Relaxed structures: C2/c BiVO4(010) on I-43d Bi4Si3O12(100)

4 cells of BiVO4(010) on 1 of Bi4Si3O12(100), with [101] along [001]; the film is strained by +0.2% and +0.0% in the plane and +0.3% along its normal. The learned potential PET-MAD placed the film on the substrate, for up to three pairs of terminations. DFT then relaxed up to 6 Å on each side of the interface, with the rest of the substrate held and the rest of the film rigid, and the same atoms of each slab alone.

The interface (64 Bi, 224 O, 24 Si and 32 V atoms), relaxed in r2SCAN+rVV10:
344
Lattice="10.2388 0 0 0 10.2388 0 0 0 60.48" pbc="T T F"
O 3.492 2.33 7.932
O 5.059 0.026 7.972
Si 4.612 1.431 8.633
O 4.052 5.006 9.08
O 1.182 4.825 9.197
Bi 3.845 8.925 9.2
Bi 1.823 2.095 9.446
O 5.817 2.278 9.388
O 9.797 1.547 9.832
O 5.632 8.186 9.84
O 3.74 0.775 9.941
Si 2.65 5.071 9.877
O 8.189 3.725 10.193
Bi 5.773 4.239 10.188
O 7.503 6.41 10.518
Bi 9.572 5.408 10.57
O 2.654 6.431 10.747
O 2.712 3.661 10.832
Si 9.009 2.445 10.868
Si 6.514 7.585 11.045
O 3.141 9.016 11.456
O 1.729 1.225 11.629
O 7.296 8.872 11.735
O 10.002 3.43 11.85
Bi 5.981 0.85 11.879
O 8.119 1.488 11.861
Bi 9.396 9.433 11.939
O 5.53 6.952 12.212
Si 2.539 0.011 12.34
O 5.628 3.016 12.316
O 9.674 7.285 12.374
Bi 3.343 6.974 12.674
Bi 1.866 3.362 12.845
O 1.183 5.471 12.977
O 3.84 4.78 13.106
O 3.794 0.629 13.208
O 1.363 9.544 13.262
Si 5.085 3.884 13.609
Si 0.015 6.396 13.612
O 6.462 0.614 13.991
O 8.897 9.624 13.991
O 6.337 4.734 14.219
O 9.021 5.505 14.219
Bi 8.508 3.389 14.434
Bi 6.85 6.85 14.434
O 4.505 2.945 14.823
O 0.614 7.294 14.823
Si 7.679 0 14.885
O 0.386 3.174 14.947
O 4.734 7.065 14.947
Bi 4.29 0.829 15.335
Bi 0.829 9.409 15.335
O 2.174 1.342 15.551
O 2.945 8.897 15.551
O 8.293 1.218 15.779
O 7.065 9.021 15.779
Si 1.28 2.56 16.165
Si 3.84 7.679 16.165
O 8.293 3.902 16.55
O 7.065 6.337 16.55
O 2.174 3.777 16.779
O 2.945 6.462 16.779
Bi 4.29 4.29 16.994
Bi 0.829 5.949 16.994
O 0.386 1.945 17.382
Si 7.679 5.119 17.445
O 4.734 8.293 17.382
O 4.505 2.174 17.507
O 0.614 8.065 17.507
Bi 8.508 1.73 17.895
Bi 6.85 8.508 17.895
O 6.337 0.386 18.11
O 9.021 9.853 18.11
O 6.462 4.505 18.339
O 8.897 5.734 18.339
Si 5.119 1.28 18.725
Si 0 8.959 18.725
O 3.777 4.505 19.11
O 1.342 5.734 19.11
O 3.902 0.386 19.339
O 1.218 9.853 19.339
Bi 1.73 1.73 19.554
Bi 3.389 8.508 19.554
O 5.734 2.174 19.942
O 9.624 8.065 19.942
Si 2.56 5.119 20.004
O 9.853 1.945 20.067
O 5.505 8.293 20.067
Bi 5.949 4.29 20.455
Bi 9.409 5.949 20.455
O 8.065 3.777 20.67
O 7.294 6.462 20.67
O 1.945 3.902 20.899
O 3.174 6.337 20.899
Si 8.959 2.56 21.284
Si 6.399 7.679 21.284
O 1.945 1.218 21.67
O 3.174 9.021 21.67
O 8.065 1.342 21.898
O 7.294 8.897 21.898
Bi 5.949 0.829 22.114
Bi 9.409 9.409 22.114
O 9.853 3.174 22.502
O 5.505 7.065 22.502
Si 2.56 0 22.564
O 5.734 2.945 22.626
O 9.624 7.294 22.626
Bi 1.73 3.389 23.015
Bi 3.389 6.85 23.015
O 3.902 4.734 23.23
O 1.218 5.505 23.23
O 3.764 0.63 23.474
O 1.349 9.616 23.454
Si 5.117 3.832 23.853
Si 0.009 6.405 23.863
O 6.351 0.416 24.209
O 8.943 9.828 24.21
O 6.362 4.726 24.403
O 8.995 5.511 24.414
Bi 6.805 6.831 24.531
Bi 8.6 3.435 24.694
O 4.75 7.199 25.042
O 4.538 2.964 25.097
O 0.556 7.296 25.101
Si 7.636 10.195 25.108
O 0.497 3.386 25.247
Bi 4.229 0.858 25.526
Bi 0.822 9.374 25.573
O 2.172 1.433 25.744
O 2.95 8.932 25.729
O 7.224 8.843 25.919
O 7.947 1.23 26.071
Si 3.922 7.776 26.336
Si 1.328 2.639 26.456
O 8.255 3.931 26.793
O 6.569 6.16 26.858
O 3.125 6.461 26.914
O 2.27 3.7 27.272
Bi 4.16 4.667 27.435
O 4.859 8.491 27.435
O 0.288 1.944 27.468
Si 7.636 5.145 27.667
Bi 0.675 6.082 27.841
O 0.77 8.186 27.829
O 8.773 6.255 28.02
Bi 6.877 8.113 27.967
Bi 8.588 1.725 28.069
O 8.967 9.831 28.087
O 6.806 4.502 28.897
Si 10.19 9.131 28.901
O 3.776 5.377 29.414
O 0.96 10.198 29.537
O 0.769 6.045 30.005
O 5.823 7.443 30.003
O 9.562 8.191 30.064
O 5.676 2.343 30.36
O 3.308 1.016 30.496
O 0.337 2.845 30.519
O 8.476 1.052 30.586
V 4.651 6.369 30.607
O 8.228 6.015 30.738
Bi 7.054 3.999 31.058
V 9.604 6.718 31.207
Bi 2.104 9.611 31.234
Bi 1.768 4.403 31.317
V 4.599 1.611 31.432
O 3.546 7.245 31.427
V 9.738 1.713 31.494
Bi 7.248 9.205 31.625
O 5.406 5.2 31.715
O 5.381 0.174 32.157
O 0.4 0.358 32.243
O 0.143 5.436 32.307
O 3.905 2.837 32.399
O 9.02 7.857 32.473
O 8.947 2.661 32.655
O 6.413 2.734 33.235
O 1.345 2.949 33.217
O 6.365 7.956 33.199
O 7.914 0.152 33.348
O 2.863 0.394 33.326
O 2.774 5.385 33.345
O 1.457 7.992 33.284
O 7.781 5.349 33.424
Bi 4.578 4.156 34.147
V 7.209 1.579 34.175
V 2.093 1.714 34.16
Bi 9.672 4.231 34.205
V 2.098 6.726 34.23
V 7.197 6.737 34.212
Bi 9.864 9.221 34.184
Bi 4.643 9.366 34.318
O 5.888 0.893 35.097
O 0.862 1.02 35.111
O 3.364 2.436 35.11
O 3.376 7.449 35.134
O 8.457 7.474 35.132
O 8.345 2.323 35.193
O 0.797 6.113 35.163
O 5.931 6.148 35.17
O 0.806 3.553 36.201
O 5.926 3.553 36.201
O 3.368 4.893 36.202
O 8.487 4.893 36.202
O 0.806 8.672 36.201
O 5.926 8.672 36.201
O 3.368 10.012 36.202
O 8.487 10.012 36.202
Bi 4.645 1.661 37.124
Bi 9.764 1.661 37.124
V 2.085 4.224 37.133
V 7.205 4.224 37.133
Bi 4.645 6.78 37.124
Bi 9.764 6.78 37.124
V 2.085 9.343 37.133
V 7.205 9.343 37.133
O 1.403 0.4 38.048
O 6.522 0.4 38.048
O 2.769 2.927 38.046
O 7.889 2.927 38.046
O 1.403 5.519 38.048
O 6.522 5.519 38.048
O 2.769 8.046 38.046
O 7.889 8.046 38.046
O 3.971 0.402 39.091
O 9.09 0.402 39.091
O 0.193 2.924 39.094
O 5.313 2.924 39.094
O 3.971 5.521 39.091
O 9.09 5.521 39.091
O 0.193 8.044 39.094
O 5.313 8.044 39.094
Bi 2.085 1.665 40.013
Bi 7.205 1.665 40.013
V 4.645 4.225 40.013
V 9.764 4.225 40.013
Bi 2.085 6.785 40.013
Bi 7.205 6.785 40.013
V 4.645 9.344 40.013
V 9.764 9.344 40.013
O 3.368 3.545 40.944
O 8.488 3.545 40.944
O 0.801 4.904 40.944
O 5.921 4.904 40.944
O 3.368 8.664 40.944
O 8.488 8.664 40.944
O 0.801 10.023 40.944
O 5.921 10.023 40.944
O 3.366 0.993 42.001
O 8.485 0.993 42.001
O 0.808 2.333 42.002
O 5.927 2.333 42.002
O 3.366 6.113 42.001
O 8.485 6.113 42.001
O 0.808 7.453 42.002
O 5.927 7.453 42.002
V 4.645 1.664 42.933
V 9.764 1.664 42.933
Bi 2.085 4.221 42.924
Bi 7.205 4.221 42.924
V 4.645 6.783 42.933
V 9.764 6.783 42.933
Bi 2.085 9.34 42.924
Bi 7.205 9.34 42.924
O 0.21 0.367 43.846
O 5.329 0.367 43.846
O 3.963 2.96 43.848
O 9.082 2.96 43.848
O 0.21 5.487 43.846
O 5.329 5.487 43.846
O 3.963 8.079 43.848
O 9.082 8.079 43.848
O 2.753 0.364 44.894
O 7.873 0.364 44.894
O 1.411 2.962 44.891
O 6.53 2.962 44.891
O 2.753 5.484 44.894
O 7.873 5.484 44.894
O 1.411 8.081 44.891
O 6.53 8.081 44.891
V 2.085 1.665 45.813
V 7.204 1.665 45.813
Bi 4.645 4.225 45.813
Bi 9.764 4.225 45.813
V 2.085 6.785 45.813
V 7.204 6.785 45.813
Bi 4.645 9.345 45.813
Bi 9.764 9.345 45.813
O 0.809 0.985 46.744
O 5.928 0.985 46.744
O 3.361 2.344 46.745
O 8.48 2.344 46.745
O 0.809 6.104 46.744
O 5.928 6.104 46.744
O 3.361 7.463 46.745
O 8.48 7.463 46.745
O 0.839 3.555 47.842
O 5.959 3.555 47.842
O 3.324 4.899 47.815
O 8.444 4.899 47.815
O 0.839 8.674 47.842
O 5.959 8.674 47.842
O 3.324 10.018 47.815
O 8.444 10.018 47.815
Bi 4.631 1.655 48.78
Bi 9.75 1.655 48.78
V 2.097 4.214 48.771
V 7.216 4.214 48.771
Bi 4.631 6.774 48.78
Bi 9.75 6.774 48.78
V 2.097 9.333 48.771
V 7.216 9.333 48.771
O 1.314 0.394 49.685
O 6.434 0.394 49.685
O 2.818 2.903 49.653
O 7.937 2.903 49.653
O 1.314 5.513 49.685
O 6.434 5.513 49.685
O 2.818 8.023 49.653
O 7.937 8.023 49.653
O 3.794 0.348 50.577
O 8.913 0.348 50.577
O 3.794 5.467 50.577
O 8.913 5.467 50.577
O 0.312 2.824 50.694
O 5.431 2.824 50.694
O 0.312 7.943 50.694
O 5.431 7.943 50.694
Bi 2.031 1.552 51.491
Bi 7.15 1.552 51.491
V 4.648 4.217 51.528
V 9.768 4.217 51.528
Bi 2.031 6.671 51.491
Bi 7.15 6.671 51.491
V 4.648 9.336 51.528
V 9.768 9.336 51.528
O 0.709 5.047 52.413
O 5.829 5.047 52.413
O 0.709 10.166 52.413
O 5.829 10.166 52.413
O 3.537 3.585 52.538
O 8.656 3.585 52.538
O 3.537 8.705 52.538
O 8.656 8.705 52.538

The strained slab of C2/c BiVO4(010) alone (32 Bi, 128 O and 32 V atoms), relaxed in r2SCAN+rVV10:
192
Lattice="10.2388 0 0 0 10.2388 0 0 0 35.84" pbc="T T F"
O 3.514 1.02 6.865
O 8.633 1.021 6.865
O 3.514 6.14 6.865
O 8.633 6.14 6.865
O 0.686 2.493 6.975
O 5.806 2.493 6.975
O 0.686 7.613 6.974
O 5.805 7.613 6.974
V 4.637 1.657 7.862
V 9.756 1.657 7.862
Bi 2.027 4.115 7.898
Bi 7.146 4.115 7.898
V 4.636 6.776 7.861
V 9.756 6.776 7.861
Bi 2.026 9.235 7.898
Bi 7.146 9.235 7.898
O 0.311 0.264 8.691
O 5.431 0.264 8.691
O 0.311 5.383 8.691
O 5.431 5.383 8.691
O 3.784 2.906 8.822
O 8.904 2.907 8.822
O 3.784 8.026 8.822
O 8.904 8.026 8.822
O 2.815 0.331 9.726
O 7.934 0.331 9.726
O 1.308 2.957 9.695
O 6.428 2.957 9.695
O 2.815 5.45 9.726
O 7.934 5.45 9.726
O 1.309 8.076 9.695
O 6.428 8.076 9.695
V 2.096 1.653 10.602
V 7.215 1.653 10.602
Bi 4.626 4.208 10.607
Bi 9.745 4.208 10.607
V 2.096 6.773 10.602
V 7.215 6.773 10.602
Bi 4.626 9.328 10.607
Bi 9.745 9.328 10.607
O 0.844 0.999 11.535
O 5.964 0.999 11.535
O 0.844 6.118 11.535
O 5.964 6.118 11.535
O 3.322 2.334 11.562
O 8.441 2.334 11.562
O 3.321 7.454 11.562
O 8.441 7.454 11.562
O 0.8 3.554 12.651
O 5.92 3.554 12.651
O 3.362 4.894 12.652
O 8.481 4.894 12.652
O 0.8 8.674 12.651
O 5.92 8.674 12.651
O 3.362 10.014 12.652
O 8.481 10.014 12.652
Bi 4.639 1.662 13.573
Bi 9.759 1.662 13.573
V 2.079 4.225 13.583
V 7.199 4.225 13.583
Bi 4.639 6.782 13.573
Bi 9.759 6.782 13.573
V 2.079 9.344 13.583
V 7.199 9.344 13.583
O 1.397 0.401 14.498
O 6.517 0.401 14.498
O 2.764 2.929 14.496
O 7.883 2.929 14.496
O 1.397 5.521 14.498
O 6.517 5.521 14.498
O 2.764 8.048 14.496
O 7.883 8.048 14.496
O 3.965 0.403 15.54
O 9.084 0.403 15.54
O 0.188 2.926 15.544
O 5.307 2.926 15.544
O 3.965 5.523 15.54
O 9.084 5.523 15.54
O 0.188 8.045 15.544
O 5.307 8.045 15.544
Bi 2.079 1.667 16.462
Bi 7.199 1.667 16.462
V 4.639 4.226 16.463
V 9.758 4.226 16.463
Bi 2.079 6.786 16.462
Bi 7.199 6.786 16.462
V 4.639 9.346 16.463
V 9.758 9.346 16.463
O 3.362 3.546 17.393
O 8.482 3.546 17.393
O 0.796 4.905 17.394
O 5.915 4.905 17.394
O 3.362 8.666 17.393
O 8.482 8.666 17.393
O 0.796 10.024 17.394
O 5.915 10.024 17.394
O 3.36 0.995 18.451
O 8.479 0.995 18.451
O 0.802 2.335 18.452
O 5.921 2.335 18.452
O 3.36 6.114 18.451
O 8.479 6.114 18.451
O 0.802 7.454 18.452
O 5.921 7.454 18.452
V 4.639 1.665 19.383
V 9.758 1.665 19.383
Bi 2.079 4.222 19.373
Bi 7.199 4.222 19.373
V 4.639 6.785 19.383
V 9.758 6.785 19.383
Bi 2.079 9.341 19.373
Bi 7.199 9.341 19.373
O 0.204 0.369 20.296
O 5.323 0.369 20.296
O 3.957 2.961 20.298
O 9.076 2.961 20.298
O 0.204 5.488 20.296
O 5.323 5.488 20.296
O 3.957 8.08 20.298
O 9.076 8.08 20.298
O 2.747 0.366 21.344
O 7.867 0.366 21.344
O 1.405 2.963 21.341
O 6.525 2.963 21.341
O 2.747 5.485 21.344
O 7.867 5.485 21.344
O 1.405 8.082 21.341
O 6.525 8.082 21.341
V 2.079 1.667 22.263
V 7.199 1.667 22.263
Bi 4.639 4.227 22.263
Bi 9.758 4.227 22.263
V 2.079 6.786 22.263
V 7.199 6.786 22.263
Bi 4.639 9.346 22.263
Bi 9.758 9.346 22.263
O 0.803 0.987 23.193
O 5.922 0.987 23.193
O 3.355 2.345 23.194
O 8.475 2.345 23.194
O 0.803 6.106 23.193
O 5.922 6.106 23.193
O 3.355 7.465 23.194
O 8.475 7.465 23.194
O 0.834 3.556 24.291
O 5.953 3.556 24.291
O 3.319 4.9 24.264
O 8.438 4.9 24.264
O 0.834 8.676 24.291
O 5.953 8.676 24.291
O 3.319 10.019 24.264
O 8.438 10.019 24.264
Bi 4.625 1.656 25.229
Bi 9.744 1.656 25.229
V 2.091 4.215 25.22
V 7.21 4.215 25.22
Bi 4.625 6.775 25.229
Bi 9.744 6.775 25.229
V 2.091 9.334 25.22
V 7.21 9.334 25.22
O 1.309 0.395 26.134
O 6.428 0.395 26.134
O 2.812 2.905 26.102
O 7.931 2.905 26.102
O 1.309 5.514 26.134
O 6.428 5.514 26.134
O 2.812 8.024 26.102
O 7.931 8.024 26.102
O 3.788 0.349 27.027
O 8.908 0.349 27.027
O 3.788 5.468 27.027
O 8.908 5.468 27.027
O 0.306 2.825 27.143
O 5.425 2.825 27.143
O 0.306 7.945 27.143
O 5.425 7.945 27.143
Bi 2.025 1.553 27.94
Bi 7.144 1.553 27.94
Bi 2.025 6.673 27.94
Bi 7.144 6.673 27.94
V 4.642 4.218 27.977
V 9.762 4.218 27.977
V 4.642 9.338 27.977
V 9.762 9.338 27.977
O 0.704 5.048 28.863
O 5.823 5.048 28.863
O 0.704 10.168 28.863
O 5.823 10.168 28.863
O 3.531 3.587 28.988
O 8.65 3.587 28.988
O 3.531 8.706 28.988
O 8.65 8.706 28.988

The interface (64 Bi, 224 O, 24 Si and 32 V atoms), relaxed in r2SCAN+rVV10:
344
Lattice="10.2388 0 0 0 10.2388 0 0 0 57.6" pbc="T T F"
O 3.492 2.33 6.527
O 5.059 0.026 6.567
Si 4.612 1.431 7.228
O 4.052 5.006 7.674
O 1.182 4.825 7.792
Bi 3.845 8.925 7.794
Bi 1.823 2.095 8.04
O 5.817 2.278 7.983
O 9.797 1.547 8.427
O 5.632 8.186 8.434
O 3.74 0.775 8.536
Si 2.65 5.071 8.471
O 8.189 3.725 8.788
Bi 5.773 4.239 8.783
O 7.503 6.41 9.113
Bi 9.572 5.408 9.165
O 2.654 6.431 9.341
O 2.712 3.661 9.426
Si 9.009 2.445 9.463
Si 6.514 7.585 9.64
O 3.141 9.016 10.051
O 1.729 1.225 10.224
O 7.296 8.872 10.329
O 10.002 3.43 10.444
Bi 5.981 0.85 10.474
O 8.119 1.488 10.456
Bi 9.396 9.433 10.533
O 5.53 6.952 10.806
Si 2.539 0.011 10.934
O 5.628 3.016 10.91
O 9.674 7.285 10.969
Bi 3.343 6.974 11.269
Bi 1.866 3.362 11.439
O 1.183 5.471 11.572
O 3.84 4.78 11.7
O 3.794 0.629 11.803
O 1.363 9.544 11.857
Si 5.085 3.884 12.204
Si 0.015 6.396 12.206
O 6.462 0.614 12.585
O 8.897 9.624 12.585
O 6.337 4.734 12.814
O 9.021 5.505 12.814
Bi 8.508 3.389 13.029
Bi 6.85 6.85 13.029
O 4.505 2.945 13.417
O 0.614 7.294 13.417
Si 7.679 0 13.48
O 0.386 3.174 13.542
O 4.734 7.065 13.542
Bi 4.29 0.829 13.93
Bi 0.829 9.409 13.93
O 2.174 1.342 14.145
O 2.945 8.897 14.145
O 8.293 1.218 14.374
O 7.065 9.021 14.374
Si 1.28 2.56 14.76
Si 3.84 7.679 14.76
O 8.293 3.902 15.145
O 7.065 6.337 15.145
O 2.174 3.777 15.374
O 2.945 6.462 15.374
Bi 4.29 4.29 15.589
Bi 0.829 5.949 15.589
O 0.386 1.945 15.977
Si 7.679 5.119 16.039
O 4.734 8.293 15.977
O 4.505 2.174 16.102
O 0.614 8.065 16.102
Bi 8.508 1.73 16.49
Bi 6.85 8.508 16.49
O 6.337 0.386 16.705
O 9.021 9.853 16.705
O 6.462 4.505 16.934
O 8.897 5.734 16.934
Si 5.119 1.28 17.319
Si 0 8.959 17.319
O 3.777 4.505 17.705
O 1.342 5.734 17.705
O 3.902 0.386 17.933
O 1.218 9.853 17.933
Bi 1.73 1.73 18.148
Bi 3.389 8.508 18.148
O 5.734 2.174 18.537
O 9.624 8.065 18.537
Si 2.56 5.119 18.599
O 9.853 1.945 18.661
O 5.505 8.293 18.661
Bi 5.949 4.29 19.049
Bi 9.409 5.949 19.049
O 8.065 3.777 19.265
O 7.294 6.462 19.265
O 1.945 3.902 19.493
O 3.174 6.337 19.493
Si 8.959 2.56 19.879
Si 6.399 7.679 19.879
O 1.945 1.218 20.264
O 3.174 9.021 20.264
O 8.065 1.342 20.493
O 7.294 8.897 20.493
Bi 5.949 0.829 20.708
Bi 9.409 9.409 20.708
O 9.853 3.174 21.096
O 5.505 7.065 21.096
Si 2.56 0 21.159
O 5.734 2.945 21.221
O 9.624 7.294 21.221
Bi 1.73 3.389 21.609
Bi 3.389 6.85 21.609
O 3.902 4.734 21.824
O 1.218 5.505 21.824
O 1.349 9.617 22.048
O 3.763 0.63 22.069
Si 5.117 3.832 22.448
Si 0.009 6.405 22.458
O 6.352 0.417 22.804
O 8.942 9.828 22.804
O 6.362 4.726 22.999
O 8.995 5.511 23.008
Bi 6.805 6.831 23.126
Bi 8.6 3.435 23.29
O 4.751 7.199 23.636
O 4.537 2.963 23.691
O 0.556 7.296 23.696
Si 7.636 10.195 23.703
O 0.497 3.385 23.841
Bi 4.229 0.858 24.121
Bi 0.821 9.374 24.168
O 2.171 1.432 24.34
O 2.95 8.932 24.322
O 7.224 8.843 24.514
O 7.949 1.23 24.666
Si 3.922 7.776 24.929
Si 1.327 2.639 25.052
O 8.255 3.932 25.388
O 6.569 6.16 25.453
O 3.126 6.46 25.505
O 2.27 3.7 25.865
Bi 4.161 4.666 26.026
O 4.858 8.491 26.029
O 0.288 1.946 26.064
Si 7.638 5.147 26.262
Bi 0.677 6.081 26.434
O 0.771 8.185 26.422
O 8.774 6.256 26.615
Bi 6.876 8.114 26.563
Bi 8.588 1.724 26.665
O 8.969 9.83 26.683
O 6.808 4.504 27.493
Si 10.193 9.13 27.495
O 3.778 5.377 28.004
O 0.964 10.198 28.13
O 0.771 6.041 28.598
O 5.818 7.453 28.599
O 9.568 8.191 28.66
O 5.675 2.35 28.954
O 3.303 1.022 29.095
O 0.34 2.854 29.119
O 8.477 1.057 29.182
V 4.65 6.371 29.199
O 8.226 6.02 29.337
Bi 7.055 4.003 29.65
V 9.603 6.722 29.807
Bi 2.104 9.617 29.829
Bi 1.768 4.415 29.907
V 4.6 1.614 30.027
O 3.538 7.237 30.018
V 9.741 1.718 30.09
Bi 7.248 9.21 30.224
O 5.407 5.203 30.305
O 5.383 0.178 30.748
O 0.402 0.364 30.836
O 0.146 5.442 30.903
O 3.915 2.831 31.005
O 9.024 7.858 31.071
O 8.953 2.658 31.257
O 6.424 2.736 31.844
O 1.354 2.948 31.826
O 6.372 7.955 31.801
O 2.858 0.399 31.93
O 1.464 7.991 31.893
O 7.91 0.156 31.951
O 2.775 5.394 31.951
O 7.781 5.357 32.025
V 7.215 1.583 32.783
V 2.095 1.714 32.767
Bi 4.584 4.16 32.759
Bi 9.682 4.232 32.811
V 2.102 6.728 32.839
V 7.2 6.74 32.816
Bi 9.866 9.229 32.792
Bi 4.644 9.365 32.923
O 5.894 0.894 33.707
O 0.862 1.016 33.72
O 3.369 2.436 33.72
O 3.383 7.455 33.744
O 8.462 7.478 33.737
O 8.356 2.328 33.8
O 0.801 6.109 33.773
O 5.935 6.145 33.778
O 0.792 3.552 34.791
O 5.912 3.552 34.791
O 3.389 4.894 34.794
O 8.509 4.894 34.794
O 0.792 8.671 34.791
O 5.912 8.671 34.791
O 3.389 10.013 34.794
O 8.509 10.013 34.794
Bi 4.648 1.666 35.713
Bi 9.768 1.666 35.713
V 2.089 4.226 35.713
V 7.208 4.226 35.713
Bi 4.648 6.786 35.713
Bi 9.768 6.786 35.713
V 2.089 9.345 35.713
V 7.208 9.345 35.713
O 1.41 0.382 36.645
O 6.529 0.382 36.645
O 2.769 2.949 36.644
O 7.888 2.949 36.644
O 1.41 5.502 36.645
O 6.529 5.502 36.645
O 2.769 8.069 36.644
O 7.888 8.069 36.644
O 3.98 0.389 37.703
O 9.1 0.389 37.703
O 0.201 2.947 37.702
O 5.32 2.947 37.702
O 3.98 5.508 37.703
O 9.1 5.508 37.703
O 0.201 8.066 37.702
O 5.32 8.066 37.702
Bi 2.093 1.666 38.624
Bi 7.212 1.666 38.624
V 4.65 4.226 38.634
V 9.769 4.226 38.634
Bi 2.093 6.786 38.624
Bi 7.212 6.786 38.624
V 4.65 9.345 38.634
V 9.769 9.345 38.634
O 3.354 3.544 39.549
O 8.473 3.544 39.549
O 0.827 4.91 39.546
O 5.946 4.91 39.546
O 3.354 8.663 39.549
O 8.473 8.663 39.549
O 0.827 10.029 39.546
O 5.946 10.029 39.546
O 3.352 0.992 40.591
O 8.471 0.992 40.591
O 0.83 2.334 40.594
O 5.949 2.334 40.594
O 3.352 6.112 40.591
O 8.471 6.112 40.591
O 0.83 7.453 40.594
O 5.949 7.453 40.594
V 4.648 1.666 41.513
V 9.768 1.666 41.513
Bi 2.088 4.226 41.513
Bi 7.208 4.226 41.513
V 4.648 6.785 41.513
V 9.768 6.785 41.513
Bi 2.088 9.345 41.513
Bi 7.208 9.345 41.513
O 0.209 0.39 42.444
O 5.329 0.39 42.444
O 3.97 2.942 42.445
O 9.089 2.942 42.445
O 0.209 5.509 42.444
O 5.329 5.509 42.444
O 3.97 8.061 42.445
O 9.089 8.061 42.445
O 2.761 0.387 43.502
O 7.88 0.387 43.502
O 1.421 2.949 43.503
O 6.54 2.949 43.503
O 2.761 5.506 43.502
O 7.88 5.506 43.502
O 1.421 8.068 43.503
O 6.54 8.068 43.503
V 2.09 1.666 44.434
V 7.21 1.666 44.434
Bi 4.653 4.226 44.424
Bi 9.772 4.226 44.424
V 2.09 6.786 44.434
V 7.21 6.786 44.434
Bi 4.653 9.345 44.424
Bi 9.772 9.345 44.424
O 0.794 0.984 45.349
O 5.914 0.984 45.349
O 3.386 2.35 45.346
O 8.506 2.35 45.346
O 0.794 6.103 45.349
O 5.914 6.103 45.349
O 3.386 7.47 45.346
O 8.506 7.47 45.346
O 0.853 3.549 46.427
O 5.972 3.549 46.427
O 3.327 4.899 46.429
O 8.447 4.899 46.429
O 0.853 8.669 46.427
O 5.972 8.669 46.427
O 3.327 10.019 46.429
O 8.447 10.019 46.429
Bi 4.648 1.67 47.375
Bi 9.767 1.67 47.375
V 2.089 4.226 47.377
V 7.209 4.226 47.377
Bi 4.648 6.79 47.375
Bi 9.767 6.79 47.375
V 2.089 9.346 47.377
V 7.209 9.346 47.377
O 1.339 0.417 48.27
O 6.459 0.417 48.27
O 2.845 2.926 48.276
O 7.964 2.926 48.276
O 1.339 5.536 48.27
O 6.459 5.536 48.27
O 2.845 8.045 48.276
O 7.964 8.045 48.276
O 3.82 0.427 49.231
O 8.94 0.427 49.231
O 0.362 2.912 49.216
O 5.481 2.912 49.216
O 3.82 5.547 49.231
O 8.94 5.547 49.231
O 0.362 8.031 49.216
O 5.481 8.031 49.216
Bi 2.088 1.662 50.085
Bi 7.207 1.662 50.085
V 4.655 4.226 50.12
V 9.774 4.226 50.12
Bi 2.088 6.781 50.085
Bi 7.207 6.781 50.085
V 4.655 9.345 50.12
V 9.774 9.345 50.12
O 3.524 3.467 51.064
O 8.643 3.467 51.064
O 0.685 4.98 51.052
O 5.804 4.98 51.052
O 3.524 8.586 51.064
O 8.643 8.586 51.064
O 0.685 10.1 51.052
O 5.804 10.1 51.052
